Relaxed point defects in AsV3Ag4Hg4O16 (Cmc21)

Each is one defect in a periodic cell, named by the atoms that it adds and removes. Nearby atoms may have rearranged, and its site needn't be the most stable one. Unless it was free, the lattice is the bulk crystal's, which may come from another functional.

Ag in place of one V atom (Ag17As4Hg16O64V11, charge -4), relaxed in r2SCAN:
112
Lattice="0 -10.8988 0 7.1633 -5.4494 10.1892 -7.1633 -5.4494 10.1892" pbc="T T T"
O -0.112 -5.252 1.347
O 0.001 -10.709 1.418
V -0.089 -6.932 1.78
As -0.06 -1.477 1.765
O -0.181 -12.734 3.434
O -0.163 -7.232 3.529
Ag -0.021 -4.194 3.632
Ag 0.433 -9.495 3.65
O -2.096 -10.206 3.891
O -2.186 -4.865 3.933
O 2.096 -4.805 3.941
O 2.188 -10.667 4.115
Hg -1.783 -6.921 5.03
Hg -1.771 -12.125 5.067
Hg 1.712 -6.891 5.129
Hg 1.755 -12.33 5.194
O -1.359 -14.146 6.231
O 0.104 -5.635 6.341
O 1.428 -14.035 6.433
Ag 3.386 -9.632 6.45
O -3.533 -6.581 6.423
O -3.629 -11.816 6.517
Ag -3.795 -9.491 6.516
O -1.575 -8.708 6.468
O 1.236 -8.741 6.564
Ag -3.524 -4.194 6.575
Ag 3.608 -4.051 6.623
O -0.24 -11.148 6.709
O 3.576 -6.384 6.663
O 3.71 -11.984 6.797
V 0.004 -3.999 6.901
As -0.199 -9.485 7.077
V -3.563 -6.931 8.19
V -3.662 -12.139 8.278
V 3.591 -6.658 8.372
V 3.558 -12.167 8.485
O -3.576 -13.82 8.555
O -0.136 -14.779 8.672
O -4.937 -6.088 8.72
Ag -0.144 -12.325 8.819
O -0.206 -9.218 8.786
O -3.701 -8.569 8.757
O 3.593 -8.337 8.774
Ag 0.093 -6.77 8.796
O -2.13 -6.254 8.789
O 3.515 -13.842 8.929
O -5.087 -11.472 8.986
O -2.299 -11.39 8.955
O 2.074 -11.404 8.973
O 2.189 -5.881 8.989
O 5.031 -5.897 8.969
O 4.932 -11.387 9.193
Hg -5.263 -15.075 10.076
Hg -1.832 -15.133 10.082
Hg 1.803 -9.579 10.119
Hg 5.368 -9.433 10.139
Hg 5.38 -15.077 10.242
Hg 1.755 -14.902 10.229
Hg -5.389 -9.607 10.272
Hg -1.927 -9.519 10.283
O -1.206 -12.952 11.134
O 1.477 -7.678 11.124
O 5.674 -7.551 11.243
O -3.529 -15.181 11.329
O 5.71 -13.193 11.276
O -5.813 -7.657 11.343
O -5.846 -13.068 11.372
O 1.558 -12.992 11.439
O -1.288 -7.649 11.398
O 0.205 -16.152 11.526
O 3.543 -15.356 11.743
Ag -3.522 -12.652 11.688
Ag 3.698 -12.126 11.691
O 0.125 -10.596 11.699
O -3.568 -10.165 11.703
O 3.607 -9.783 11.752
Ag 3.505 -6.788 11.766
As 0.099 -12.276 11.966
V 0.144 -6.935 11.958
Ag -3.752 -17.215 12.306
V -3.601 -9.72 13.444
V 3.622 -14.976 13.462
V 3.598 -9.548 13.488
O 0.438 -7.345 13.64
O -0.013 -12.641 13.653
O -3.553 -8.054 13.68
O -1.742 -16.508 13.753
Ag -0.031 -15.048 13.789
O 3.606 -13.279 13.801
Ag -2.992 -14.852 13.921
Ag -0.131 -9.549 13.884
O -3.872 -12.961 13.958
O 3.64 -7.877 13.955
O 2.174 -10.291 14.116
O 2.236 -15.654 14.197
O -2.199 -10.336 14.285
Hg -1.958 -12.429 15.153
Hg 1.739 -12.153 15.207
Hg -1.656 -17.858 15.295
Hg 1.802 -17.659 15.292
O 1.273 -13.961 16.384
O 1.444 -19.615 16.505
O -1.531 -14.231 16.563
O -0.098 -11.036 16.678
O -1.374 -19.428 16.759
O 0.119 -16.5 16.752
V -0.026 -14.832 17.119
As 0.05 -9.415 17.151
O 0.134 -20.124 18.873
O 0.044 -14.565 18.858
Ag 0.02 -12.213 18.878
Ag -0.099 -17.635 18.968

Ag in place of one V atom (Ag17As4Hg16O64V11, charge -3, atomic moments summing to 1 μB), relaxed in r2SCAN:
112
Lattice="0 -10.8988 0 7.1633 -5.4494 10.1892 -7.1633 -5.4494 10.1892" pbc="T T T"
O -0.072 -5.165 1.357
O -0.119 -10.611 1.568
V -0.035 -6.851 1.753
As -0.115 -1.399 1.809
O -0.079 -12.733 3.467
Ag 0.767 -9.226 3.533
O -0.074 -7.177 3.508
Ag 0.019 -4.184 3.66
O 2.269 -10.651 3.893
O -2.16 -4.917 3.881
O 2.14 -4.887 4.008
O -2.388 -10.379 4.054
Hg -1.728 -6.911 5.003
Hg -1.769 -12.234 5.054
Hg 1.771 -12.173 5.19
Hg 1.829 -6.896 5.157
O -1.409 -14.157 6.198
O 1.376 -13.931 6.385
O 1.381 -8.804 6.438
O -1.435 -8.693 6.372
O -3.448 -6.578 6.423
O 0.15 -5.593 6.389
O -3.669 -11.864 6.507
Ag -3.632 -9.526 6.515
Ag -3.566 -4.191 6.571
O -0.152 -11.147 6.658
Ag 3.577 -9.569 6.688
Ag 3.48 -3.976 6.712
O 3.705 -11.977 6.763
O 3.537 -6.287 6.767
V -0.005 -3.951 6.888
As -0.075 -9.483 7.002
V -3.527 -6.901 8.178
V -3.655 -12.146 8.275
V 3.586 -12.138 8.473
V 3.597 -6.614 8.468
O -0.136 -14.699 8.648
O -3.558 -13.823 8.585
O -0.105 -9.179 8.698
O -3.67 -8.545 8.729
O -4.916 -6.053 8.657
Ag -0.127 -12.297 8.777
O 3.609 -8.306 8.811
Ag 0.105 -6.759 8.753
O -2.112 -6.219 8.842
O -5.081 -11.49 8.943
O -2.28 -11.353 8.93
O 3.573 -13.794 8.966
O 2.092 -11.401 8.965
O 5.056 -5.897 9.046
O 4.944 -11.305 9.139
O 2.191 -5.865 9.124
Hg -5.295 -15.059 10.049
Hg -1.862 -15.152 10.102
Hg 1.794 -9.602 10.136
Hg -1.91 -9.56 10.229
Hg -5.375 -9.542 10.241
Hg 5.392 -9.38 10.201
Hg 5.377 -15.027 10.291
Hg 1.709 -14.925 10.258
O 1.391 -7.719 11.139
O -1.302 -13.054 11.164
O 5.76 -13.093 11.247
O -5.933 -7.488 11.174
O -5.786 -12.978 11.334
O -3.622 -15.22 11.354
O 1.49 -13.064 11.413
O 5.591 -7.523 11.393
O 0.038 -16.238 11.486
O -1.369 -7.81 11.469
O 0.054 -10.692 11.646
O 3.551 -15.382 11.745
Ag 3.66 -12.201 11.67
O -3.688 -10.19 11.668
O 3.586 -9.85 11.729
Ag 3.395 -6.807 11.836
Ag -3.535 -12.671 11.901
As 0.022 -12.363 11.955
V 0.049 -7.003 11.975
Ag -3.737 -17.208 12.211
V -3.676 -9.655 13.373
V 3.489 -15.025 13.467
V 3.583 -9.646 13.47
O -3.847 -7.983 13.526
O -0.064 -12.711 13.642
O -1.786 -16.666 13.715
Ag -0.225 -15.046 13.723
O 0.418 -7.344 13.66
O 3.621 -13.33 13.795
Ag 0.006 -9.622 13.829
O 3.56 -7.99 13.95
O 1.986 -15.603 14.045
Ag -2.943 -14.979 14.065
O 2.18 -10.46 14.091
O -2.192 -10.074 14.146
O -3.498 -12.994 14.22
Hg 1.799 -12.299 15.18
Hg -1.661 -17.987 15.281
Hg 1.813 -17.635 15.27
Hg -1.835 -12.075 15.358
O 1.378 -14.006 16.438
O 1.383 -8.803 16.431
O -1.432 -14.216 16.503
O 0.119 -16.524 16.705
O -0.183 -11.1 16.714
O -1.42 -19.484 16.785
V 0.024 -14.859 17.11
As 0.014 -9.459 17.153
O 0.126 -20.139 18.868
Ag -0.103 -17.605 18.949
O 0.05 -14.607 18.862
Ag 0.051 -12.239 18.977

Hg in place of one O atom (Ag16As4Hg17O63V12, charge +2), loosely relaxed in r2SCAN:
112
Lattice="0 -10.8988 0 7.1633 -5.4494 10.1892 -7.1633 -5.4494 10.1892" pbc="T T T"
O -0.092 -10.633 1.433
O -0.168 -5.309 1.561
As -0.092 -1.399 1.747
V -0.081 -7.033 1.866
O 0.095 -12.677 3.398
O -0.067 -7.347 3.561
Ag 0.032 -9.671 3.682
Ag -0.126 -4.125 3.725
O -2.174 -10.436 3.882
O 2.038 -5.011 3.947
O 2.192 -10.425 4.005
O -2.254 -5.009 4.047
Hg -1.744 -12.216 5.026
Hg -1.777 -6.87 5.113
Hg 1.859 -12.233 5.152
Hg 1.737 -6.789 5.167
O -1.285 -14.038 6.113
O 1.534 -14.07 6.234
O -1.455 -8.678 6.319
O 1.406 -8.644 6.276
Ag -3.452 -4.036 6.422
O 0.013 -11.032 6.502
O 0.045 -5.561 6.504
O -3.491 -11.851 6.578
O 3.631 -6.396 6.631
O 3.669 -11.813 6.724
Ag -3.609 -9.493 6.738
Ag 3.642 -9.455 6.66
O -3.527 -6.417 6.685
Ag 3.633 -4.036 6.716
As -0.005 -9.377 6.906
V 0.085 -3.881 6.861
V -3.518 -12.249 8.275
V 3.58 -12.088 8.448
V 3.596 -6.654 8.373
V -3.542 -6.511 8.391
O 0.047 -14.486 8.59
O -3.306 -13.92 8.629
Ag -0.073 -12.168 8.65
O -0.013 -9.104 8.596
Ag 0.075 -6.726 8.677
O 3.606 -13.763 8.847
O -5.09 -11.822 8.808
O 3.586 -8.323 8.803
O 2.115 -11.398 9.042
O -3.781 -8.151 9.016
O -2.081 -5.903 9.017
O 2.2 -5.877 9.003
O 5.025 -5.924 9.008
O -4.928 -5.61 8.974
O -2.263 -11.337 9.053
O 4.95 -11.298 9.161
Hg -5.303 -14.726 10.099
Hg -1.7 -14.962 10.187
Hg 5.321 -15.024 10.184
Hg 1.765 -14.942 10.182
Hg -1.867 -9.604 10.2
Hg 1.779 -9.597 10.187
Hg 5.292 -9.409 10.202
Hg -5.656 -10.347 10.285
Hg -5.284 -7.597 10.554
O -1.43 -13.124 11.342
O -1.381 -7.837 11.283
O 1.451 -7.756 11.288
O 5.712 -13.215 11.35
O -5.755 -13.107 11.389
O 5.634 -7.598 11.402
O -0.022 -16.264 11.53
O 1.4 -13.168 11.471
O -0.021 -10.759 11.631
O -3.878 -9.978 11.656
O 3.502 -15.37 11.756
O -3.542 -15.345 11.834
Ag 3.587 -12.305 11.762
O 3.581 -9.966 11.792
Ag -3.519 -12.339 11.892
V 0.027 -7.038 11.936
Ag 3.464 -6.814 11.855
As -0.027 -12.413 12.012
Ag -3.103 -6.633 12.098
V -3.764 -9.697 13.411
V 3.552 -15.124 13.491
V 3.52 -9.722 13.519
V -3.561 -15.101 13.578
O 0.003 -18.161 13.662
Ag 0.021 -15.11 13.733
O -0.11 -12.713 13.709
Ag -0.094 -9.607 13.772
O -3.755 -8.012 13.774
O 3.591 -13.459 13.932
O -2.308 -10.412 13.95
O 3.514 -8.052 13.946
O -3.58 -13.442 14.029
O 2.079 -10.473 14.117
O -2.145 -15.862 14.232
O 2.149 -15.87 14.17
Hg 1.797 -12.3 15.228
Hg 1.794 -17.731 15.274
Hg -1.815 -12.194 15.274
Hg -1.69 -17.664 15.369
O -1.368 -8.711 16.289
O 1.473 -19.566 16.45
O 1.492 -14.03 16.499
O -1.315 -14.032 16.57
O 0.061 -16.462 16.677
O 0.012 -11.052 16.65
As 0.036 -9.386 17.016
V 0.088 -14.808 17.147
O -0.053 -20.002 18.703
Ag -0.071 -12.238 18.66
Ag -0.256 -17.668 18.754
O 0.134 -14.588 18.926

Hg in place of one O atom (Ag16As4Hg17O63V12, charge -2), loosely relaxed in r2SCAN:
112
Lattice="0 -10.8988 0 7.1633 -5.4494 10.1892 -7.1633 -5.4494 10.1892" pbc="T T T"
O -0.626 -10.405 1.192
As -0.368 -1.253 1.308
O -0.117 -5.183 1.741
V -0.121 -6.881 1.939
O -0.28 -12.219 3.085
Ag -0.541 -3.632 3.375
Ag -0.012 -9.739 3.546
O 0.041 -7.348 3.645
O -2.26 -4.996 4.007
O -2.294 -10.229 4.053
O 2.182 -10.239 4.109
O 2.786 -4.855 4.197
Hg 2.04 -12.665 4.71
Hg -1.685 -12.164 4.987
Hg 1.754 -6.716 5.012
Hg -1.787 -6.81 5.147
O -1.271 -14.056 6.083
O -1.53 -8.593 6.395
O 1.285 -8.56 6.358
O 0.016 -5.627 6.433
O 1.525 -14.144 6.5
O -3.505 -11.978 6.538
O -0.108 -11.001 6.517
Ag 3.325 -9.619 6.508
Ag -3.395 -4.026 6.548
O 3.684 -11.945 6.624
Ag -3.668 -9.574 6.607
O 3.463 -6.535 6.574
Ag 3.675 -4.129 6.567
O -3.639 -6.328 6.752
As -0.094 -9.358 6.918
V 0.039 -3.956 6.895
V -3.588 -12.245 8.276
V 3.507 -6.764 8.303
V 3.642 -12.127 8.351
Ag 0.021 -12.258 8.532
V -3.553 -6.7 8.46
O -0.139 -14.6 8.622
O -0.07 -9.134 8.639
O -3.435 -8.395 8.708
O 3.442 -8.44 8.735
Ag -0.029 -6.713 8.658
O -3.623 -13.903 8.77
O 3.68 -13.817 8.842
O -5.014 -11.45 8.815
O 4.973 -6.088 8.823
O -2.197 -11.512 8.949
O 2.181 -11.415 8.882
O 2.15 -5.904 8.981
O 4.982 -11.299 9.051
O -2.17 -5.914 9.138
O -4.967 -6.143 9.275
Hg 1.72 -15.031 10.124
Hg 5.157 -14.858 10.055
Hg -1.837 -9.633 10.115
Hg 1.79 -9.605 10.121
Hg -5.456 -15.021 10.212
Hg -1.86 -14.895 10.198
Hg -5.211 -9.656 10.169
Hg 5.258 -9.396 10.154
O 1.344 -13.117 11.094
O -5.954 -13.038 11.235
O -1.275 -7.752 11.245
O 1.483 -7.709 11.253
O 5.273 -7.59 11.341
O -1.485 -13.118 11.417
O 0.009 -16.184 11.499
O 5.584 -12.937 11.528
O 0.066 -10.778 11.555
Ag -3.934 -12.244 11.653
O -3.776 -15.346 11.756
Ag 3.424 -12.317 11.761
O 3.498 -9.967 11.774
O 3.412 -15.196 11.869
As 0.001 -12.443 11.918
V 0.088 -6.954 11.914
Ag -3.056 -6.586 11.895
Ag 3.343 -6.592 11.926
O -2.887 -10.345 12.009
Hg -5.206 -8.33 12.452
V -3.643 -15.015 13.514
V 3.504 -9.692 13.497
V 3.454 -14.973 13.598
O 0.183 -12.805 13.575
Ag 0.167 -9.446 13.567
O 0.112 -18.063 13.661
V -2.877 -9.889 13.674
Ag -0.061 -15.128 13.755
O -2.664 -8.187 13.799
O -3.596 -13.337 13.885
O 3.491 -8.023 13.924
O -2.205 -15.813 14.055
O 3.446 -13.303 14.062
O 2.109 -10.443 14.14
O 2.079 -15.788 14.255
O -1.553 -10.685 14.462
Hg 1.813 -17.752 15.302
Hg -1.641 -17.679 15.347
Hg -1.684 -12.53 15.407
Hg 1.742 -12.231 15.393
O 1.497 -19.621 16.49
O -1.55 -14.284 16.533
O 1.319 -14.127 16.52
O -1.328 -19.619 16.595
O 0.004 -16.626 16.668
O 0.168 -11.119 16.897
V -0.052 -14.954 17.124
As 0.103 -9.436 17.157
O 0.093 -20.001 18.848
O -0.032 -14.737 18.841
Ag 0.017 -12.316 18.951
Ag -0.053 -17.619 19.094

Hg in place of one O atom (Ag16As4Hg17O63V12, charge +1, atomic moments summing to 0.8 μB), loosely relaxed in r2SCAN:
112
Lattice="0 -10.8988 0 7.1633 -5.4494 10.1892 -7.1633 -5.4494 10.1892" pbc="T T T"
O -0.13 -10.605 1.45
O -0.185 -5.348 1.578
As -0.082 -1.382 1.763
V -0.093 -7.055 1.879
O 0.037 -12.632 3.449
O -0.035 -7.364 3.588
Ag -0.005 -9.679 3.705
Ag -0.056 -4.117 3.656
O -2.22 -10.389 3.897
O 2.127 -4.969 3.927
O 2.165 -10.451 4.005
O -2.21 -4.993 3.996
Hg -1.762 -12.238 4.994
Hg -1.776 -6.842 5.114
Hg 1.744 -6.787 5.139
Hg 1.845 -12.243 5.162
O -1.276 -14.071 6.135
O 1.544 -14.078 6.228
O -1.468 -8.673 6.297
O 1.388 -8.653 6.301
Ag -3.477 -3.986 6.383
O -3.481 -11.913 6.541
O -0.028 -11.037 6.495
O 0.065 -5.587 6.486
O -3.533 -6.302 6.649
O 3.674 -11.818 6.721
Ag 3.593 -9.468 6.675
O 3.533 -6.408 6.673
Ag 3.645 -4.054 6.727
Ag -3.645 -9.558 6.758
As -0.034 -9.383 6.899
V 0.095 -3.906 6.854
V -3.545 -12.316 8.244
V 3.574 -12.086 8.447
V 3.569 -6.666 8.403
V -3.493 -6.549 8.355
O 0.057 -14.505 8.581
O -3.379 -13.986 8.646
Ag -0.073 -12.178 8.639
O -0.047 -9.129 8.596
O -5.122 -11.851 8.747
Ag 0.074 -6.74 8.684
O 3.581 -8.337 8.825
O -3.564 -8.223 8.768
O 3.589 -13.758 8.857
O -2.293 -11.425 9.027
O 2.106 -11.373 9.01
O -2.057 -5.892 9.02
O 5.019 -5.919 8.984
O 2.184 -5.906 9.079
O -4.939 -5.824 9.081
O 4.932 -11.306 9.179
Hg -5.313 -14.821 10.102
Hg -1.874 -9.603 10.137
Hg -1.709 -14.963 10.182
Hg 5.309 -15.026 10.181
Hg 1.751 -14.936 10.185
Hg 1.785 -9.58 10.183
Hg 5.368 -9.399 10.216
Hg -5.505 -10.431 10.33
Hg -5.264 -7.758 10.585
O -1.355 -7.795 11.256
O 1.457 -7.761 11.327
O 5.68 -13.235 11.391
O -5.782 -13.119 11.359
O -1.444 -13.144 11.361
O 1.395 -13.104 11.375
O 5.617 -7.575 11.447
O -0.006 -16.243 11.548
O -0.062 -10.741 11.595
Ag 3.581 -12.272 11.748
O -3.614 -15.367 11.794
O 3.478 -15.346 11.756
O -3.544 -9.987 11.808
O 3.598 -9.932 11.768
Ag 3.466 -6.788 11.841
Ag -3.578 -12.333 11.864
V 0.029 -7.019 11.946
As -0.031 -12.395 11.977
Ag -3.102 -6.641 12.076
V -3.611 -15.112 13.539
V 3.522 -15.089 13.489
V -3.596 -9.681 13.531
V 3.554 -9.698 13.497
O -0.034 -18.156 13.676
Ag -0.03 -15.07 13.735
O -0.055 -12.685 13.667
Ag -0.029 -9.596 13.755
O 3.559 -13.422 13.92
O -3.601 -7.983 13.865
O 3.539 -8.033 13.946
O -3.641 -13.453 13.976
O 2.12 -10.449 14.107
O -2.18 -15.86 14.158
O 2.111 -15.838 14.165
O -2.187 -10.4 14.223
Hg 1.799 -12.275 15.238
Hg -1.725 -17.664 15.343
Hg 1.756 -17.679 15.272
Hg -1.813 -12.231 15.306
O -1.405 -14.029 16.442
O -1.383 -19.526 16.454
O 1.456 -19.503 16.452
O 1.441 -14.018 16.481
O 0 -16.442 16.671
O 0.049 -11 16.659
V 0.009 -14.773 17.096
As 0.046 -9.347 17.055
Ag -0.027 -12.189 18.681
O 0.013 -20.013 18.755
Ag -0.259 -17.639 18.792
O -0.005 -14.529 18.831

Hg in place of one O atom (Ag16As4Hg17O63V12, charge -1, atomic moments summing to 0.8 μB), relaxed in r2SCAN:
112
Lattice="0 -10.8988 0 7.1633 -5.4494 10.1892 -7.1633 -5.4494 10.1892" pbc="T T T"
As -0.404 -1.204 1.192
O -0.811 -10.404 1.301
O -0.106 -5.178 1.629
V -0.117 -6.873 1.893
O -0.041 -12.284 2.951
Ag -0.665 -3.651 3.28
Ag -0.077 -9.686 3.474
O 0.014 -7.303 3.611
O -2.302 -10.394 4.04
O 2.122 -10.385 4.009
O -2.309 -5.017 4.002
O 2.608 -4.931 4.075
Hg -1.707 -12.268 4.92
Hg 1.798 -12.3 5.025
Hg 1.756 -6.759 5.034
Hg -1.769 -6.849 5.123
O -1.313 -14.069 6.076
O 1.526 -14.111 6.221
O -1.426 -8.681 6.321
O 1.391 -8.618 6.296
O 0.029 -5.613 6.428
O 0.035 -11.06 6.471
O -3.534 -11.946 6.566
O 3.714 -11.885 6.641
Ag -3.589 -9.566 6.639
Ag 3.483 -9.547 6.588
O 3.479 -6.503 6.626
Ag 3.65 -4.135 6.589
Ag -3.456 -4.013 6.562
O -3.544 -6.328 6.718
V 0.064 -3.933 6.804
As 0.011 -9.409 6.877
V -3.544 -12.17 8.298
V 3.68 -12.115 8.367
V 3.527 -6.756 8.355
V -3.456 -6.654 8.431
O -0.001 -14.551 8.52
Ag 0.072 -12.23 8.597
O 0.021 -9.167 8.59
Ag 0.031 -6.76 8.624
O -3.372 -8.342 8.721
O -3.577 -13.837 8.78
O 3.677 -13.82 8.799
O 3.471 -8.435 8.782
O -2.1 -11.455 8.896
O -4.92 -11.35 8.924
O 2.226 -11.422 8.926
O 4.985 -6.093 8.898
O 2.159 -5.916 9.041
O 5.031 -11.309 9.07
O -2.052 -5.864 9.081
O -4.848 -6.046 9.249
Hg 5.133 -14.833 10.042
Hg -5.367 -14.941 10.136
Hg -1.777 -14.876 10.144
Hg -1.78 -9.649 10.116
Hg 1.803 -9.59 10.145
Hg 1.702 -15.057 10.179
Hg -5.177 -9.492 10.214
Hg 5.291 -9.439 10.202
O -5.939 -13.068 11.237
O 1.327 -13.15 11.156
O -1.336 -7.783 11.247
O 1.421 -7.711 11.3
O -1.504 -13.107 11.361
O 5.301 -7.666 11.444
O -0.049 -16.202 11.544
O 5.583 -12.936 11.511
O 0.055 -10.781 11.567
O -3.714 -15.353 11.742
Ag -3.893 -12.29 11.688
Ag -3.171 -6.625 11.681
Ag 3.422 -12.363 11.785
O 3.442 -10.006 11.794
O 3.388 -15.25 11.886
As -0.03 -12.443 11.927
V 0.014 -6.977 11.946
Ag 3.335 -6.658 11.903
O -2.94 -10.312 12
Hg -5.272 -8.26 12.572
V -3.645 -15.092 13.498
V 3.434 -9.741 13.516
V 3.452 -15.067 13.61
O 0.075 -12.788 13.593
Ag 0.105 -9.5 13.626
O 0.013 -18.115 13.691
V -3.045 -9.86 13.657
Ag -0.086 -15.121 13.774
O -2.993 -8.132 13.844
O -3.636 -13.434 13.91
O 3.407 -8.075 13.944
O -2.225 -15.849 14.09
O 3.5 -13.405 14.08
O 2.041 -15.831 14.248
O 2.05 -10.523 14.175
O -1.716 -10.583 14.504
Hg 1.768 -17.752 15.329
Hg -1.674 -17.719 15.338
Hg -1.701 -12.452 15.425
Hg 1.756 -12.289 15.395
O 1.468 -19.612 16.507
O -1.461 -14.222 16.514
O 1.407 -14.113 16.544
O -1.356 -19.59 16.625
O 0.022 -16.588 16.699
O 0.127 -11.105 16.915
V 0.007 -14.92 17.142
As 0.072 -9.424 17.179
O 0.075 -19.982 18.869
O 0.008 -14.699 18.858
Ag 0.105 -12.296 18.948
Ag 0.047 -17.572 19.068

Hg in place of one Ag atom (Ag15As4Hg17O64V12, charge +1), relaxed in r2SCAN:
112
Lattice="0 -10.8988 0 7.1633 -5.4494 10.1892 -7.1633 -5.4494 10.1892" pbc="T T T"
O 0.002 -10.767 1.448
O 0 -5.354 1.453
V 0.001 -7.033 1.749
As 0.001 -1.545 1.794
O 0.001 -12.681 3.495
O 0.001 -7.422 3.485
Hg -0.002 -9.687 3.573
Ag -0.002 -4.18 3.595
O -2.098 -10.464 3.924
O 2.096 -10.461 3.926
O -2.138 -5.003 3.979
O 2.136 -5.004 3.975
Hg -1.848 -12.3 5.099
Hg 1.847 -12.299 5.1
Hg -1.753 -6.77 5.152
Hg 1.752 -6.768 5.152
O -1.424 -14.099 6.231
O 1.427 -14.101 6.229
O -1.416 -8.646 6.202
O 1.417 -8.643 6.205
O 0.003 -10.998 6.43
O 0 -5.603 6.542
O -3.616 -11.828 6.664
O 3.615 -11.829 6.667
Ag -3.607 -9.478 6.689
Ag 3.609 -9.479 6.688
O -3.565 -6.398 6.712
O 3.565 -6.397 6.71
Ag -3.571 -4.055 6.699
Ag 3.571 -4.054 6.698
As 0.001 -9.352 6.861
V 0.002 -3.916 6.895
V -3.587 -12.092 8.396
V 3.586 -12.092 8.399
V -3.583 -6.661 8.438
V 3.583 -6.661 8.436
O 0 -9.076 8.544
O 0.002 -14.509 8.614
Ag -0.001 -12.177 8.593
O -3.557 -13.762 8.81
O 3.557 -13.763 8.813
O -3.604 -8.335 8.837
O 3.606 -8.335 8.834
Ag -0.002 -6.699 8.759
O -2.152 -11.34 9.006
O 2.151 -11.342 9.009
O -4.999 -11.358 9.061
O 4.998 -11.358 9.065
O -5.019 -5.921 9.064
O -2.172 -5.92 9.107
O 2.171 -5.921 9.103
O 5.018 -5.92 9.063
Hg -5.336 -14.981 10.122
Hg 5.335 -14.98 10.121
Hg -1.755 -14.983 10.209
Hg 1.755 -14.986 10.209
Hg -1.807 -9.58 10.194
Hg 1.807 -9.58 10.194
Hg -5.398 -9.521 10.186
Hg 5.398 -9.519 10.185
O -5.742 -13.198 11.27
O 5.744 -13.2 11.271
O -1.427 -13.146 11.339
O 1.427 -13.147 11.337
O -1.422 -7.781 11.323
O 1.425 -7.779 11.321
O -5.739 -7.706 11.376
O 5.741 -7.706 11.378
O 0 -16.261 11.585
O 0.001 -10.78 11.608
O -3.57 -15.417 11.78
O 3.57 -15.417 11.778
Ag -3.61 -12.306 11.759
Ag 3.61 -12.306 11.758
O -3.637 -9.96 11.779
O 3.637 -9.96 11.781
Ag -3.533 -6.871 11.765
Ag 3.535 -6.872 11.765
As 0 -12.442 11.966
V 0.002 -7.038 11.968
V -3.599 -15.148 13.496
V 3.599 -15.148 13.494
V -3.605 -9.712 13.506
V 3.604 -9.712 13.508
O 0.002 -18.194 13.699
O 0 -12.748 13.653
Ag -0.003 -15.125 13.77
Ag -0.002 -9.635 13.753
O -3.63 -13.487 13.886
O 3.633 -13.486 13.884
O -3.568 -8.041 13.924
O 3.567 -8.041 13.926
O -2.178 -10.476 14.112
O 2.177 -10.475 14.113
O -2.194 -15.88 14.17
O 2.191 -15.877 14.165
Hg -1.756 -17.721 15.289
Hg 1.755 -17.717 15.289
Hg -1.811 -12.252 15.273
Hg 1.81 -12.253 15.273
O -1.425 -19.574 16.415
O 1.425 -19.573 16.414
O 1.425 -14.05 16.407
O -1.421 -14.049 16.407
O 0 -16.466 16.646
O 0.002 -11.042 16.688
V 0.001 -14.792 17.047
As 0.001 -9.379 17.043
O 0.001 -19.968 18.73
O 0.001 -14.542 18.783
Ag -0.001 -12.2 18.821
Ag -0.001 -17.589 18.85
